Relaxed structures from a DFT study of an O vacancy near the interface of amorphous Al2O3 on amorphous InGaZnO4

They can include metastable forms and reference structures, such as a clean host or a free molecule. Learned potentials proposed many of the starting structures, and made any amorphous part.

A periodic cell (Al52Ga20In20O158Zn20), relaxed in r2SCAN:
270
Lattice="11 0 0 0 11 0 0 0 25.6374" pbc="T T T"
O 0.284 10.102 0.189
Ga 8.337 3.676 0.305
O 7.6 9.513 0.273
In 2.612 3.946 0.557
Zn 6.896 0.277 0.677
Zn 3.642 0.511 0.672
O 5.683 7.209 0.67
Ga 5.686 5.316 1.097
O 9.005 5.261 1.072
In 3.529 7.565 1.108
O 1.333 7.783 1.119
In 9.446 9.134 1.134
O 5.837 3.23 1.187
In 10.99 6.104 1.211
O 3.827 5.431 1.316
O 3.18 2.188 1.633
Zn 0.042 2.65 1.604
O 9.133 2.569 1.6
O 3.313 9.796 1.583
Zn 1.44 9.963 1.831
O 5.635 0.275 2.189
O 0.942 4.32 2.159
O 0.829 1.018 2.402
O 9.633 7.491 2.53
Ga 5.617 2.074 2.56
O 8.935 10.606 2.592
O 6.388 5.545 2.877
Zn 8.443 5.751 2.928
O 4.313 7.704 3.099
Ga 2.543 1.808 3.324
Ga 10.46 0.265 3.387
Zn 8.768 2.795 3.483
O 0.44 9.621 3.539
In 4.334 9.87 3.455
O 1.066 6.61 3.586
O 7.078 1.956 3.747
O 4.505 2.627 3.922
Ga 1.35 4.777 3.944
Zn 4.981 4.614 3.978
Ga 10.771 7.88 3.951
O 2.965 0.274 4.23
O 9.274 4.468 4.237
Zn 2.878 7.063 4.259
In 6.056 7.309 4.301
In 7.507 10.92 4.288
O 1.642 2.939 4.436
O 6.131 9.391 4.362
O 3.196 5.15 4.547
O 9.967 1.443 4.696
O 7.94 6.879 5.038
Zn 1.659 10.056 5.06
O 3.006 8.725 5.178
Ga 5.658 2.337 5.471
O 6.162 4.145 5.525
Zn 0.042 2.912 5.677
O 10.696 8.017 5.745
O 8.838 10.065 5.682
O 0.808 4.845 5.856
O 6.646 0.904 6.028
In 8.235 4.954 5.955
O 5.096 6.777 6.126
In 2.757 3.927 6.307
O 4.109 2.235 6.593
Zn 0.297 6.45 6.749
In 8.723 8.187 6.66
O 0.89 10.676 6.747
In 9.821 0.496 6.806
In 3.916 8.216 6.982
Zn 2.713 0.847 7.073
O 9.691 2.616 7.149
O 1.449 2.47 7.194
Zn 5.608 5.316 7.358
O 9.408 6.212 7.387
O 4.182 10.326 7.351
O 1.776 7.576 7.625
In 6.372 10.803 7.749
O 7.386 4.418 7.806
O 7.008 8.776 7.803
Ga 0.834 9.184 7.869
O 3.936 4.455 7.983
O 8.401 0.385 8.404
Ga 4.337 2.674 8.517
O 10.119 8.877 8.473
In 8.017 2.557 8.553
O 6.009 1.864 8.655
In 0.205 3.059 8.792
Zn 8.495 5.519 9.017
O 3.287 1.121 9.103
O 4.183 8.272 9.104
Ga 3.848 10.169 9.245
O 5.886 6.066 9.267
O 1.925 9.701 9.346
O 10.889 1.059 9.407
Zn 2.211 7.55 9.597
In 6.293 8.107 9.645
O 9.412 3.846 9.679
O 5.637 10.382 9.918
Zn 1.593 0.502 10.011
O 1.631 3.902 10.028
Ga 9.948 7.921 10.071
O 8.276 7.074 10.218
Ga 4.65 5.254 10.327
In 9.32 0.182 10.409
O 4.479 3.386 10.37
O 0.434 6.926 10.412
Zn 5.965 1.362 10.559
O 7.902 1.711 10.681
O 3.15 6.356 10.786
Ga 2.825 2.995 11.184
O 9.717 9.354 11.277
O 2.108 1.378 11.626
In 1.171 5.325 11.614
In 9.125 3.037 11.707
O 3.391 9.333 11.79
O 5.387 5.891 12.013
Zn 7.465 6.35 11.963
Ga 4.199 7.48 11.964
O 5.899 8.425 11.988
O 5.152 1.215 12.269
O 10.947 3.648 12.306
Zn 5.053 10.299 12.259
O 10.048 1.003 12.503
O 8.092 4.647 12.468
O 2.783 4.178 12.574
Ga 0.856 1.256 12.934
Ga 9.789 8.925 13.079
O 8.296 7.763 13.248
Ga 2.284 9.129 13.275
Zn 4.326 4.855 13.419
O 0.538 8.283 13.397
O 3.23 7.365 13.501
O 0.555 5.612 13.649
Ga 5.933 2.016 13.678
O 7.794 2.206 13.756
Ga 6.679 8.453 13.786
O 1.486 10.76 13.836
O 5.852 3.82 14.033
Al 0.03 3.996 14.096
Al 7.712 4.088 14.091
O 6.273 10.213 14.053
O 0.771 2.38 14.357
Al 0.64 7.001 14.632
O 9.506 9.984 14.553
In 9.324 1.106 14.747
O 9.395 3.825 14.874
O 7.433 5.603 15.067
O 3.078 9.26 15.085
O 5.712 7.628 15.233
O 4.103 5.709 15.329
Al 3.618 7.532 15.308
O 5.329 1.462 15.378
O 10.199 7.274 15.595
Al 1.896 10.47 15.572
O 1.956 6.792 15.742
Al 6.199 10.945 15.659
O 3.037 3.395 15.779
Al 5.795 5.731 15.842
O 0.657 4.261 16.027
Al 8.644 6.516 16.033
Al 9.813 9.016 16.031
Al 1.363 2.514 16.072
Al 2.439 5.057 16.055
O 7.846 0.338 16.207
O 2.207 0.999 16.296
O 8.172 8.275 16.335
Al 4.585 2.789 16.371
O 0.448 9.708 16.356
O 10.492 1.891 16.53
Al 9.772 3.592 16.692
O 5.714 4.138 16.786
O 5.525 9.775 16.785
Al 6.504 8.243 16.93
O 8.92 5.188 17.205
O 8.046 2.857 17.255
O 3.94 7.69 17.277
O 6.628 6.42 17.387
Al 7.254 4.381 17.633
O 2.72 10.199 17.728
Al 7.901 1.188 17.756
O 2.502 5.227 17.83
Al 4.174 9.338 17.826
O 4.271 1.963 17.885
Al 2.625 1.074 18.128
O 1.524 2.602 18.059
Al 0.976 9.623 18.065
Al 2.71 6.898 18.311
O 10.312 3.547 18.519
O 10.179 9.123 18.546
O 6.477 0.57 18.608
Al 10.874 1.813 18.641
Al 1.145 4.334 18.641
O 1.368 7.99 18.561
O 6.752 8.542 18.704
O 9.303 0.856 18.776
O 0.849 0.23 18.858
O 0.113 5.783 18.886
Al 9.453 5.086 19.238
Al 7.207 6.832 19.155
O 7.468 4.792 19.346
Al 10.698 7.474 19.283
Al 5.108 1.565 19.418
O 8.943 6.876 19.36
O 4.548 9.38 19.616
Al 9.476 10.329 19.634
Al 6.384 10.015 19.758
O 3.349 0.932 19.865
O 3.439 6.776 19.927
O 1.877 4.282 20.333
O 5.939 6.445 20.347
O 5.945 2.874 20.395
O 0.459 1.933 20.497
O 7.995 10.181 20.494
Al 4.821 7.801 20.737
Al 0.965 0.235 20.758
O 5.594 0.414 20.839
Al 6.137 4.685 20.787
O 2.08 9.834 20.924
Al 3.783 10.521 20.901
O 9.781 4.736 20.969
O 0.124 7.511 21.011
Al 2.94 5.521 21.054
O 10.449 10.392 21.068
Al 1.317 3.053 21.476
O 6.155 8.842 21.456
O 4.367 4.625 21.626
Al 6.553 1.746 21.743
Al 1.679 8.187 21.803
Al 0.053 5.81 21.856
O 3.601 8.227 22.022
Al 7.569 9.625 22.112
O 8.213 2.376 22.163
O 1.821 6.296 22.174
O 7.175 4.901 22.3
O 2.731 2.455 22.438
Al 8.843 4.202 22.395
O 0.974 0.472 22.716
O 0.478 3.992 22.667
O 3.946 10.924 22.697
Al 10.499 10.116 22.804
Al 4.14 3.426 22.912
O 9.012 8.996 22.924
O 7.047 0.152 23.006
O 5.613 2.462 23.091
O 9.79 5.954 23.129
Al 2.587 0.863 23.246
O 0.734 8.854 23.286
O 5.016 6.441 23.612
Al 6.569 5.766 23.743
Al 4.154 7.919 23.657
Al 5.397 10.834 23.721
Al 8.541 1.617 23.753
Al 9.255 7.449 23.821
O 9.844 0.427 23.98
O 9.277 3.508 24.143
O 5.399 9.136 24.249
Al 0.058 3.854 24.342
O 7.568 7.162 24.257
O 4.043 3.504 24.674
O 2.82 8.093 24.764
O 2.28 0.576 24.908
Al 0.484 0.669 24.855
Al 5.714 2.703 25.02
Al 1.034 8.451 25.049
O 6.681 4.588 25.098
O 5.212 0.852 25.151
O 7.493 1.96 25.167
O 0.435 2.39 25.279
O 0.971 5.025 25.26
O 10.248 7.755 25.26
Al 6.574 8.25 25.259

A periodic cell (Al104Ga40In40O315Zn40, charge +2), relaxed in HSE06:
539
Lattice="11 11 0 -11 11 0 0 0 25.6374" pbc="T T T"
In 2.608 4.308 0.117
O 0.335 21.091 0.118
Ga -2.65 3.649 0.215
O 7.582 9.457 0.222
O 0.3 9.86 0.248
O -3.371 9.436 0.254
Ga -2.696 14.678 0.305
In 2.546 14.889 0.533
O -5.29 7.181 0.702
O 5.71 7.17 0.654
Zn 6.856 11.191 0.661
Zn -3.902 11.266 0.728
Zn -7.381 11.489 0.729
Zn 3.538 11.505 0.681
In -0.125 6.051 1.025
O -1.9 16.209 1.027
In -1.565 20.115 1.036
In -7.426 7.5 1.09
O 1.384 7.593 1.122
In 3.621 7.573 1.107
In -1.54 8.989 1.072
O -5.29 14.2 1.143
Ga -5.297 16.283 1.101
Ga 5.672 16.266 1.067
In 0.02 17.12 1.145
O 1.367 18.791 1.103
O -2.037 5.199 1.162
O 5.798 14.168 1.175
O 3.83 5.429 1.274
O 3.811 16.377 1.273
Zn 0.125 2.594 1.399
O -1.77 2.579 1.503
O 3.344 9.757 1.597
O -7.639 9.83 1.737
O 3.06 13.15 1.668
O -2.101 13.611 1.733
Zn -0.176 13.834 1.709
O 1.23 4.21 1.802
Zn 1.47 9.59 1.833
Zn -9.549 9.791 1.758
O 0.321 11.91 1.771
O 0.9 15.376 2.155
O 5.773 11.229 2.309
O -7.395 12.832 2.271
O 0.874 1.023 2.353
O 8.923 10.604 2.44
O -4.835 11.315 2.45
O -1.395 18.459 2.45
O -1.176 7.375 2.507
O -2.141 10.401 2.524
Ga -5.556 13.007 2.508
Ga 5.759 13.046 2.563
O -4.502 16.597 2.83
O -4.645 5.49 2.859
Zn -2.483 16.661 2.866
Zn -2.552 5.796 2.998
O -6.76 7.624 3.113
O 4.379 7.672 3.091
Ga -0.625 11.197 3.165
Ga 10.435 11.219 3.254
Zn -2.132 2.793 3.367
Ga 1.94 4.681 3.41
O 0.39 20.584 3.427
O 0.445 9.59 3.492
In 4.288 9.823 3.508
Ga -8.726 12.596 3.507
Ga 2.807 12.947 3.459
Zn -2.547 13.778 3.602
O 1.046 17.595 3.593
In -6.91 9.732 3.686
O 7.185 13.012 3.725
O 1.309 6.373 3.805
O -4.542 13.711 3.845
Ga -0.002 7.721 3.902
O 4.58 13.581 3.909
Ga 1.311 15.757 3.948
Ga -0.29 18.835 3.857
Zn 4.98 15.587 3.958
In -3.565 10.636 4.106
In 7.436 10.918 4.143
O 2.893 11.274 4.141
Zn -5.545 15.478 4.085
O 3.536 4.927 4.343
In -5.005 7.238 4.291
In 6.131 7.333 4.286
O 1.524 13.891 4.337
O -1.76 15.424 4.283
Zn 2.857 17.944 4.284
O 1.561 3.094 4.386
O -1.606 4.375 4.37
Zn 3.158 6.929 4.43
O 6.096 9.389 4.401
O -0.951 1.468 4.512
O -5.079 9.308 4.509
O -8.314 11.146 4.546
O -1.119 12.392 4.475
O 3.179 16.032 4.543
O -3.063 6.793 4.837
Zn 1.617 10.068 5.043
O 2.996 8.745 5.105
O -3.02 17.929 5.093
O -8.081 8.623 5.221
Zn 1.306 20.675 5.22
Zn -0.179 3.401 5.436
O -6.808 13.264 5.437
O -2.134 9.927 5.526
O 8.85 10.077 5.463
Ga 5.664 13.36 5.538
O 6.161 15.151 5.512
Zn 0.033 13.921 5.649
O -0.248 19.096 5.649
O -0.21 7.825 5.671
O -4.016 11.858 5.767
O -4.641 15.281 5.782
In -2.834 4.975 5.937
O 6.619 11.883 5.935
Ga -5.027 13.419 5.859
O 0.845 15.902 5.873
O 4.972 6.818 6.016
O -5.957 6.731 6.11
In -2.602 16.057 6.062
In 2.898 3.812 6.19
Zn -7.771 11.781 6.409
In 2.752 14.993 6.408
In 9.853 11.575 6.49
In -2.141 8.122 6.585
In -1.291 11.51 6.56
O 4.12 13.289 6.608
In -2.248 19.282 6.588
O 0.963 4.514 6.749
O 0.817 10.696 6.691
Zn 0.418 6.369 6.845
O -10.257 10.667 6.754
Zn 0.392 17.576 6.761
In -7.06 8.214 6.99
In 3.902 8.305 6.951
O -1.323 13.61 7.041
O -1.017 2.592 7.055
Zn 2.717 11.904 7.109
O -6.657 10.365 7.237
O 1.453 13.502 7.163
O -1.591 6.174 7.291
O 4.186 10.397 7.288
Zn 5.635 16.33 7.408
Zn -5.316 16.395 7.402
O -1.473 17.39 7.424
In -4.437 10.722 7.528
O 1.826 7.676 7.609
O -3.892 8.677 7.633
O -8.495 13.177 7.629
In 6.422 10.842 7.686
O 1.754 18.744 7.696
O 4.111 4.344 7.757
O -3.56 4.37 7.784
O 7.114 8.834 7.791
Ga 0.853 9.269 7.888
O -5.081 13.03 7.865
O -3.427 15.545 7.93
O 3.976 15.461 8.007
O 8.51 11.451 8.129
Ga 0.893 20.405 8.067
O -2.546 11.438 8.278
O -0.842 8.822 8.427
In -3.022 13.596 8.512
In 8.202 13.55 8.502
In 0.501 3.13 8.579
Ga -6.814 13.652 8.573
Ga 4.442 13.692 8.582
O 6.133 12.902 8.664
O -0.811 20.116 8.733
In 0.226 13.977 8.801
Zn -2.372 5.464 8.986
O -6.711 8.333 9.044
O 4.24 8.36 9.041
O 3.345 12.158 9.107
Zn -2.279 16.556 9.098
O -5.067 6.101 9.247
Ga -6.926 10.215 9.163
Ga 3.917 10.24 9.191
O 5.874 6.16 9.257
O 1.986 9.763 9.322
O -8.871 9.844 9.367
O -0.049 12.007 9.396
O 0.145 1.183 9.457
O -1.437 3.799 9.567
Zn 2.292 7.623 9.58
In -4.569 8.122 9.557
In 6.334 8.169 9.631
O -5.017 10.314 9.636
Zn 2.269 18.616 9.644
O -7.076 12.027 9.652
O -1.515 14.773 9.689
O 5.748 10.396 9.777
O 1.791 3.903 9.999
In 9.552 11.008 9.961
O 1.608 14.914 10.028
Ga -0.997 7.92 10.059
Zn 1.649 11.51 10.087
Zn -9.132 11.629 10.086
O -2.65 7.035 10.177
Ga -0.993 18.964 10.221
In -1.698 11.204 10.32
O -6.43 14.459 10.317
O -2.649 18.102 10.26
Ga 4.75 5.311 10.408
O 0.516 6.961 10.392
O 4.494 14.461 10.381
Ga 4.719 16.317 10.36
O -3.24 12.739 10.515
O 0.486 17.945 10.461
Zn -5.147 12.153 10.551
Zn 6.238 12.228 10.556
O 8.186 12.515 10.56
O 3.251 6.451 10.774
O 3.245 17.438 10.776
Ga 2.94 3.039 11.235
O -1.293 9.364 11.218
Ga 2.845 14.058 11.175
O -1.217 20.451 11.346
In -1.715 2.924 11.613
In 1.29 5.376 11.575
In 1.117 16.291 11.643
O 2.141 12.446 11.664
In -1.91 13.968 11.702
O 3.404 9.396 11.822
O -8.807 12.47 11.757
O -7.62 9.357 11.907
O -5.534 5.94 12.015
Zn -3.445 6.275 11.955
Ga -6.753 7.537 11.997
Ga 4.25 7.551 11.989
O -5.11 8.513 12.013
O 5.912 8.507 11.975
Zn -3.457 17.362 12.013
O 5.476 5.955 12.054
O 0.008 3.777 12.172
O 5.308 12.242 12.215
O -0.981 12 12.263
O -0.061 14.575 12.348
O -2.836 4.522 12.38
Zn 5.007 10.364 12.411
O -5.772 12.176 12.358
O 2.927 4.31 12.511
O -2.848 15.629 12.476
Zn -6.059 10.311 12.586
O 2.771 15.244 12.561
O -0.842 1.206 12.808
Ga 0.778 12.295 12.864
Ga -1.211 8.94 13.029
Ga 0.981 1.313 13.105
Ga -1.203 19.987 13.129
O -2.691 7.763 13.201
O -2.696 18.813 13.244
Ga 2.26 9.141 13.269
O 0.527 8.27 13.387
Ga -8.74 9.099 13.358
Zn 4.327 15.926 13.403
Zn 4.42 4.907 13.478
O 3.268 7.41 13.509
O 3.266 18.319 13.519
O 0.528 19.282 13.456
O 0.431 16.606 13.634
O 0.699 5.597 13.689
Ga -4.984 12.998 13.737
Ga 5.942 13.08 13.686
O -3.117 13.183 13.749
Ga -4.308 8.428 13.779
Ga 6.69 8.483 13.793
O 1.417 10.774 13.78
Al 0.038 4.014 13.922
O -9.473 10.768 13.938
O 7.78 13.222 13.853
Al -3.214 4.069 14.046
O -5.079 14.801 14.037
O 5.871 14.889 13.994
O -4.724 10.178 14.15
O 6.238 10.225 14.085
Al -0.028 14.975 14.133
Al -3.259 15.111 14.109
O 1.038 2.64 14.357
O 0.535 13.249 14.407
O -1.497 10.015 14.503
Al 0.661 6.999 14.645
O 9.491 9.98 14.616
Al 0.598 17.962 14.656
O -1.492 3.892 14.837
In 9.303 12.102 14.793
In -1.649 12.122 14.85
O -1.642 14.833 14.947
O -3.517 5.573 15.034
O -7.917 9.209 15.123
O 3.023 9.289 15.075
O -3.56 16.638 15.076
O -5.273 7.575 15.219
O 4.141 5.748 15.339
Al -7.379 7.477 15.326
Al 3.624 7.572 15.32
O 5.737 7.672 15.253
O 5.291 12.474 15.347
O -5.604 12.47 15.439
O 4.107 16.666 15.362
Al 1.815 10.482 15.522
O -0.807 7.265 15.566
O -0.815 18.257 15.65
Al -9.053 10.451 15.671
Al -4.779 10.928 15.741
Al 6.178 10.978 15.677
O 1.946 17.734 15.72
Al -5.174 5.654 15.786
O 1.979 6.806 15.762
O 3.006 14.35 15.769
O 3.093 3.432 15.857
Al -5.181 16.776 15.882
Al -2.348 6.488 16.044
Al -1.213 9.004 15.966
O 0.658 15.229 15.972
Al 1.41 2.549 16.116
Al 2.494 5.087 16.106
Al 1.316 13.489 16.095
Al 2.436 16.016 16.062
Al -2.383 17.531 16.1
Al -1.175 20.003 16.066
O 7.815 11.339 16.239
O -2.831 8.258 16.313
O 0.4 9.707 16.346
O -3.122 11.316 16.259
O -8.74 12.02 16.311
O 2.15 11.974 16.295
O -0.465 1.894 16.421
O 0.721 4.28 16.406
O 8.183 8.292 16.392
Al -6.379 13.794 16.427
Al 4.556 13.763 16.381
O 0.459 20.689 16.392
O -0.541 12.889 16.62
Al -1.152 3.59 16.681
Al -1.263 14.581 16.745
O -5.478 9.729 16.811
O 5.524 9.814 16.819
O 5.73 15.082 16.765
O -5.265 15.165 16.798
Al -4.504 8.187 16.913
Al 6.506 8.285 16.957
O -2.058 5.155 17.203
O 8.087 13.834 17.235
O -2.101 16.176 17.246
O -4.34 6.366 17.344
O -7.074 7.648 17.293
O 3.964 7.731 17.274
O -2.97 13.833 17.311
O -4.35 17.451 17.406
Al -3.725 4.342 17.605
O -8.276 10.179 17.703
Al -3.749 15.362 17.665
Al -6.831 9.291 17.844
O 2.702 10.19 17.752
Al -3.095 12.162 17.812
Al 7.912 12.186 17.781
O 2.474 16.192 17.838
O 2.604 5.261 17.869
Al 4.173 9.371 17.851
O 4.245 12.912 17.881
O -6.689 12.965 17.939
O 1.539 2.534 18.12
Al 0.955 9.602 18.058
Al 2.586 12.042 18.133
Al -8.335 12.066 18.144
O 1.512 13.593 18.057
Al 0.974 20.592 18.09
Al 2.738 6.931 18.308
Al 2.702 17.856 18.33
O -0.697 3.488 18.538
Al 1.134 4.344 18.462
O 1.353 7.963 18.525
O -0.69 14.552 18.539
O -0.816 9.107 18.583
O -4.525 11.52 18.631
Al -0.148 12.801 18.649
O 1.381 18.972 18.595
O -0.811 20.099 18.585
Al -0.09 1.798 18.722
O -4.276 8.474 18.696
O 6.743 8.552 18.74
O 6.491 11.59 18.673
Al 1.135 15.304 18.682
O 0.832 11.217 18.84
O -1.707 11.839 18.831
O 9.335 11.831 18.773
O 0.106 5.753 18.889
O -10.138 11.181 18.897
O 0.116 16.77 18.913
Al -3.797 6.77 19.134
Al -1.544 5.042 19.219
Al -1.552 16.086 19.245
Al -3.796 17.842 19.176
O -3.562 4.758 19.324
O -2.065 6.83 19.339
Al -0.313 7.447 19.261
Al -0.3 18.456 19.303
Al 5.067 12.535 19.424
O -3.551 15.778 19.368
O -2.06 17.865 19.372
Al -5.862 12.522 19.463
O -6.462 9.337 19.635
O 4.554 9.403 19.64
Al -1.519 10.302 19.672
Al 9.492 10.318 19.659
Al -4.616 9.947 19.765
Al 6.382 10.026 19.799
O 3.472 6.804 19.919
O -7.629 11.885 19.881
O 3.335 11.912 19.883
O 3.426 17.73 19.947
O 1.898 4.265 20.247
O -5.076 6.408 20.331
O 5.963 6.438 20.389
O 5.881 13.877 20.384
O 1.861 15.244 20.369
O -3.016 10.133 20.495
O 8.008 10.184 20.53
O 0.44 12.922 20.456
O -5.008 13.809 20.471
O 0.478 1.863 20.557
Al -6.175 7.766 20.733
Al 4.828 7.804 20.729
Al 0.945 11.203 20.727
Al -10.002 11.179 20.754
Al -4.833 15.655 20.79
Al 6.105 15.67 20.769
O -1.268 4.671 20.949
O 2.054 9.769 20.859
Al -7.174 10.499 20.943
Al 3.724 10.495 20.937
O -5.404 11.357 20.866
O 5.581 11.414 20.901
Al 2.945 5.499 20.975
O 0.113 7.484 20.983
O -8.885 9.821 20.998
O -1.239 15.734 20.971
O 0.131 18.48 21.026
O -0.578 10.379 21.113
Al 2.932 16.477 21.076
O -0.522 21.367 21.096
Al 1.368 3.057 21.394
O -4.829 8.789 21.466
O 6.155 8.837 21.469
Al 1.285 13.991 21.496
O 4.377 4.592 21.582
Al 6.485 12.792 21.706
O 4.353 15.598 21.674
Al 0.046 5.779 21.773
Al 1.657 8.165 21.759
Al -4.384 12.653 21.808
Al 0.057 16.772 21.842
Al 1.698 19.132 21.803
O -7.388 8.173 22.033
O 3.608 8.234 22.019
O 1.835 6.276 22.107
Al -3.415 9.603 22.123
Al 7.576 9.574 22.12
O -2.726 13.329 22.238
O 8.151 13.304 22.196
O 1.815 17.254 22.19
O -3.871 4.85 22.292
O -3.814 15.841 22.326
Al -2.21 4.158 22.366
O -8.257 13.403 22.392
Al -2.124 15.171 22.407
O 0.989 11.466 22.545
O 2.677 13.451 22.514
O 0.507 3.988 22.568
O 0.415 14.947 22.661
O -7.033 10.901 22.763
O 3.854 10.928 22.75
Al -6.818 14.347 22.808
Al -0.498 21.038 22.812
Al -0.392 10.225 22.887
O -10.018 11.394 22.876
Al 4.108 14.383 22.941
O -1.979 19.926 22.906
O -1.206 5.979 23.031
O -1.956 9.069 22.992
O -3.973 11.106 23.008
O 7.05 11.053 23.099
O -5.378 13.378 23.133
O 5.57 13.385 23.114
O -1.19 16.895 23.149
O 0.766 8.837 23.282
Al 2.456 11.849 23.317
Al -8.38 11.858 23.289
O 0.742 19.778 23.273
O 5.012 6.396 23.645
Al 4.144 7.875 23.634
Al -4.424 5.731 23.741
O -5.968 6.433 23.688
Al -1.727 7.456 23.733
Al -6.82 7.913 23.661
Al 5.332 10.804 23.718
Al 8.347 12.33 23.692
Al -4.43 16.723 23.74
Al -5.577 10.815 23.785
Al -2.294 12.686 23.847
Al -1.734 18.395 23.805
O 9.786 11.338 23.961
O -1.769 3.649 24.12
Al -0.012 3.852 24.192
O -3.405 7.123 24.227
O 5.363 9.099 24.242
O -1.008 11.498 24.207
O -1.698 14.501 24.201
O -3.425 18.118 24.231
O -5.587 9.112 24.273
Al 0.081 14.915 24.358
O -6.968 14.47 24.584
Al 0.492 0.656 24.719
O 4.029 14.445 24.703
O 2.836 8.002 24.782
O 2.864 19.128 24.795
O 0.856 5.118 25.035
Al 1.053 8.356 25.008
O 2.123 11.548 24.98
O -8.675 11.704 24.984
Al -5.276 13.632 25.022
Al 5.682 13.633 25.031
Al 1.062 19.43 25.013
O 0.417 2.398 25.106
O -4.324 4.563 25.117
O 7.474 12.911 25.147
O -4.303 15.571 25.127
O -0.738 7.626 25.214
Al -4.413 8.192 25.238
Al 6.56 8.201 25.206
O 5.169 11.781 25.199
O -3.479 12.938 25.172
O 1.026 16.119 25.211
O -0.736 18.737 25.241
O -5.754 11.796 25.271
O 0.498 13.559 25.413
Al 0.418 11.723 25.533
